Relaxed structures: Pm-3m YB6(111) on P63mc GaN(11-20)

2 cells of YB6(111) on 2 of GaN(11-20), with [10-1] along [1-100]; the film is strained by +3.6% and −4.6% in the plane and +0.8% along its normal. The learned potential PET-MAD placed the film on the substrate, for up to three pairs of terminations. DFT then relaxed up to 6 Å on each side of the interface, with the rest of the substrate held and the rest of the film rigid, and the same atoms of each slab alone.

The interface (60 B, 48 Ga, 48 N and 10 Y atoms), relaxed in r2SCAN+rVV10:
166
Lattice="0 5.512 0 -10.3655 0 0 0 0 43.2" pbc="T T F"
N -7.115 0.934 6.915
N -1.933 0.934 6.915
N -9.708 4.575 6.915
N -4.525 4.575 6.915
Ga -5.309 0.725 7.143
Ga -0.126 0.725 7.143
Ga -7.901 4.783 7.141
Ga -2.718 4.783 7.141
N -9.723 1.835 8.502
N -4.54 1.835 8.502
Ga -7.774 1.857 8.463
Ga -2.591 1.857 8.463
N -7.133 3.675 8.501
Ga -5.184 3.653 8.463
N -1.95 3.675 8.501
Ga -0.002 3.653 8.463
N -7.143 0.927 10.091
Ga -5.188 0.911 10.119
N -1.96 0.927 10.091
Ga -0.005 0.911 10.119
N -9.734 4.583 10.091
Ga -7.779 4.6 10.119
N -4.551 4.583 10.091
Ga -2.597 4.6 10.119
N -9.727 1.837 11.686
Ga -7.774 1.837 11.686
N -4.544 1.837 11.686
Ga -2.592 1.837 11.686
N -7.135 3.675 11.686
Ga -5.183 3.675 11.686
N -1.953 3.675 11.686
Ga 0 3.675 11.686
N -7.135 0.919 13.277
Ga -5.183 0.919 13.277
N -1.953 0.919 13.277
Ga 0 0.919 13.277
N -9.727 4.593 13.277
Ga -7.774 4.593 13.277
N -4.544 4.593 13.277
Ga -2.592 4.593 13.277
N -9.727 1.837 14.868
Ga -7.774 1.837 14.868
N -4.544 1.837 14.868
Ga -2.592 1.837 14.868
N -7.135 3.675 14.868
Ga -5.183 3.675 14.868
N -1.953 3.675 14.868
Ga 0 3.675 14.868
N -7.135 0.919 16.459
Ga -5.183 0.919 16.459
N -1.953 0.919 16.459
Ga 0 0.919 16.459
N -9.727 4.593 16.459
Ga -7.774 4.593 16.459
N -4.544 4.593 16.459
Ga -2.592 4.593 16.459
N -9.727 1.837 18.05
Ga -7.774 1.837 18.05
N -4.544 1.837 18.05
Ga -2.592 1.837 18.05
N -7.135 3.675 18.05
Ga -5.183 3.675 18.05
N -1.953 3.675 18.05
Ga 0 3.675 18.05
Ga -10.363 0.917 19.647
N -7.139 0.912 19.635
Ga -5.188 0.928 19.639
N -1.947 0.912 19.626
N -9.724 4.592 19.64
Ga -7.774 4.588 19.641
N -4.541 4.611 19.619
Ga -2.591 4.594 19.632
Ga -7.777 1.821 21.23
Ga -2.596 1.831 21.204
N -4.543 1.869 21.21
N -7.131 3.653 21.222
Ga -5.182 3.696 21.197
N -1.95 3.659 21.207
Ga -0.007 3.662 21.215
N -9.728 1.832 21.252
N -4.527 4.685 22.741
N -7.126 0.872 22.787
N -1.942 0.861 22.757
Ga -5.186 0.997 22.832
N -9.691 4.614 22.785
Ga -7.748 4.553 22.825
Ga -2.59 4.57 22.8
Ga -0.009 0.921 22.855
N -1.889 3.545 24.234
Ga -2.618 1.743 24.315
Ga -10.295 3.698 24.331
Ga -5.176 3.821 24.3
N -9.696 1.794 24.448
N -4.522 1.993 24.353
N -7.152 3.541 24.374
Ga -7.706 1.664 24.46
B -1.681 3.367 25.731
B -10.35 1.979 25.84
B -7.142 4.157 25.796
B -6.895 0.34 26.064
B -5.43 4.952 26.114
B -1.604 1.596 26.208
Y -4.845 2.046 26.569
B -7.724 3.147 27.046
B -2.402 4.267 26.966
B -4.006 5.013 27.001
Y -9.956 5.15 26.964
B -2.455 0.515 27.129
B -7.632 1.38 27.125
B -9.193 2.216 27.077
B -3.485 4.122 28.422
B -3.538 0.341 28.514
B -7.184 2.309 28.524
B -8.734 3.149 28.493
B -2.004 5.015 28.523
B -8.699 1.44 28.565
Y -6.314 5.004 28.58
Y -1.567 2.24 29.063
B -4.332 1.368 29.516
B -5.824 2.287 29.459
B -4.29 3.113 29.459
B -9.507 4.176 29.513
B -0.664 5.035 29.491
B -9.492 0.4 29.554
B -0.203 0.376 30.921
B -5.376 1.421 30.908
B -3.851 2.28 30.929
B -5.355 3.15 30.893
B -0.192 4.164 30.919
B -9.048 5.02 30.956
Y -8.344 2.278 31.42
Y -3.161 5.034 31.42
B -6.166 0.377 31.892
B -0.985 1.416 31.89
B -2.497 2.277 31.86
B -0.983 3.133 31.892
B -6.167 4.172 31.89
B -7.679 5.033 31.86
B -7.202 0.389 33.288
B -2.023 1.402 33.287
B -0.492 2.273 33.298
B -2.019 3.145 33.288
B -7.205 4.158 33.287
B -5.675 5.029 33.298
Y -4.781 2.276 33.707
Y -9.964 5.032 33.707
B -9.499 2.272 34.204
B -4.316 5.028 34.204
B -2.816 0.366 34.258
B -7.996 1.424 34.26
B -7.998 3.122 34.258
B -2.813 4.18 34.26
B -3.862 0.371 35.683
B -9.045 1.415 35.682
B -7.584 2.275 35.729
B -9.044 3.127 35.683
B -3.862 4.172 35.682
B -2.401 5.031 35.729
Y -1.417 2.27 35.819
Y -6.6 5.026 35.819
B -9.932 0.311 36.411
B -4.755 1.474 36.409
B -6.132 2.272 36.421
B -4.749 3.067 36.411
B -9.938 4.23 36.409
B -0.949 5.028 36.421

The strained slab of Pm-3m YB6(111) alone (60 B and 10 Y atoms), relaxed in r2SCAN+rVV10:
70
Lattice="0 5.512 0 -10.3655 0 0 0 0 23.04" pbc="T T F"
B -0.17 2.269 6.398
B -5.353 5.025 6.398
B -6.723 0.321 6.453
B -1.54 1.462 6.453
B -1.54 3.077 6.453
B -6.723 4.218 6.453
Y -4.933 2.269 7.047
Y -10.116 5.025 7.047
B -9.091 2.269 7.142
B -3.909 5.025 7.142
B -2.432 0.379 7.231
B -7.615 1.404 7.231
B -7.615 3.135 7.231
B -2.432 4.16 7.231
B -3.525 0.372 8.622
B -8.708 1.41 8.621
B -8.707 3.128 8.622
B -3.526 4.166 8.622
B -7.197 2.269 8.703
B -2.014 5.025 8.703
Y -1.458 2.269 9.219
Y -6.639 5.025 9.219
B -9.503 0.385 9.617
B -4.319 1.397 9.617
B -5.84 2.268 9.628
B -4.321 3.141 9.617
B -9.502 4.153 9.617
B -0.658 5.024 9.628
B -0.162 0.376 11.037
B -5.343 1.406 11.039
B -3.829 2.271 11.047
B -5.344 3.132 11.037
B -0.16 4.162 11.039
B -9.011 5.027 11.047
Y -8.317 2.273 11.529
Y -3.134 5.029 11.529
B -6.139 0.371 12.002
B -0.957 1.41 12
B -2.469 2.271 11.969
B -0.956 3.127 12.002
B -6.14 4.166 12
B -7.652 5.027 11.969
B -7.174 0.384 13.398
B -1.995 1.397 13.396
B -0.465 2.267 13.408
B -1.992 3.14 13.398
B -7.178 4.153 13.396
B -5.648 5.023 13.408
Y -4.754 2.271 13.816
Y -9.936 5.027 13.816
B -9.472 2.266 14.313
B -4.289 5.022 14.313
B -2.788 0.36 14.368
B -7.969 1.418 14.369
B -7.971 3.116 14.368
B -2.786 4.174 14.369
B -3.834 0.366 15.793
B -9.018 1.41 15.791
B -7.557 2.269 15.838
B -9.017 3.122 15.793
B -3.835 4.166 15.791
B -2.374 5.025 15.838
Y -1.39 2.264 15.928
Y -6.573 5.02 15.928
B -9.904 0.306 16.52
B -4.728 1.469 16.518
B -6.104 2.267 16.53
B -4.722 3.062 16.52
B -9.91 4.225 16.518
B -0.922 5.022 16.53
